Relaxed crystal structures

KLuF4 (Cmcm), relaxed in r2SCAN:
{"group": "Cmcm", "cell": {"a": 4.283, "b": 17.387, "c": 6.099}, "sites": [["K", "4c", 0, 0.3055, 0.25], ["Lu", "4c", 0, 0.0877, 0.25], ["F", "4a", 0, 0, 0], ["F", "4c", 0, 0.5873, 0.25], ["F", "8f", 0, 0.1743, 0.0112]]}

NaLuF4 (Cmc21), relaxed in r2SCAN:
{"group": "Cmc2_1", "cell": {"a": 4.196, "b": 16.945, "c": 5.641}, "sites": [["Lu", "4a", 0, 0.4062, 0], ["Na", "4a", 0.5, 0.2921, 0.4271], ["F", "4a", 0, 0.3293, 0.7118], ["F", "4a", 0, 0.3037, 0.2153], ["F", "4a", 0, 0.4887, 0.2924], ["F", "4a", 0.5, 0.4007, 0.0531]]}

KHfF5 (C2/c), relaxed in r2SCAN:
{"group": "C2/c", "cell": {"a": 8.533, "b": 8.757, "c": 6.699, "beta": 114.48}, "sites": [["Hf", "4e", 0, 0.0718, 0.25], ["K", "4e", 0, 0.5947, 0.25], ["F", "4e", 0, 0.2941, 0.25], ["F", "8f", 0.2517, 0.0388, 0.3788], ["F", "8f", -0.0067, 0.8729, 0.0545]]}

KHfF5 (P-1), relaxed in r2SCAN:
{"group": "P-1", "cell": {"a": 5.938, "b": 6.098, "c": 6.699, "alpha": 109.32, "beta": 105.8, "gamma": 91.73}, "sites": [["K", "2i", 0.0755, 0.3888, 0.2241], ["Hf", "2i", 0.4141, 0.0597, 0.7455], ["F", "2i", 0.1407, 0.2294, 0.7402], ["F", "2i", 0.2499, 0.7344, 0.6176], ["F", "2i", 0.3305, 0.0736, 0.0399], ["F", "2i", 0.3386, 0.6668, 0.1164], ["F", "2i", 0.3463, 0.1025, 0.4364]]}

KLuF4 (Pmma), relaxed in r2SCAN:
{"group": "Pmma", "cell": {"a": 6.92, "b": 4.219, "c": 6.946}, "sites": [["Lu", "2e", 0.25, 0, 0.0983], ["K", "2f", 0.25, 0.5, 0.6435], ["F", "2e", 0.25, 0, 0.4001], ["F", "2f", 0.25, 0.5, 0.0636], ["F", "4i", 0.0619, 0, 0.8331]]}

RbBiF6 (P42/m), relaxed in r2SCAN:
{"group": "P4_2/m", "cell": {"a": 5.503, "c": 9.953}, "sites": [["Rb", "2e", 0, 0, 0.25], ["Bi", "2b", 0.5, 0.5, 0], ["F", "4j", 0.2934, 0.198, 0], ["F", "8k", 0.3595, 0.2815, 0.3595]]}
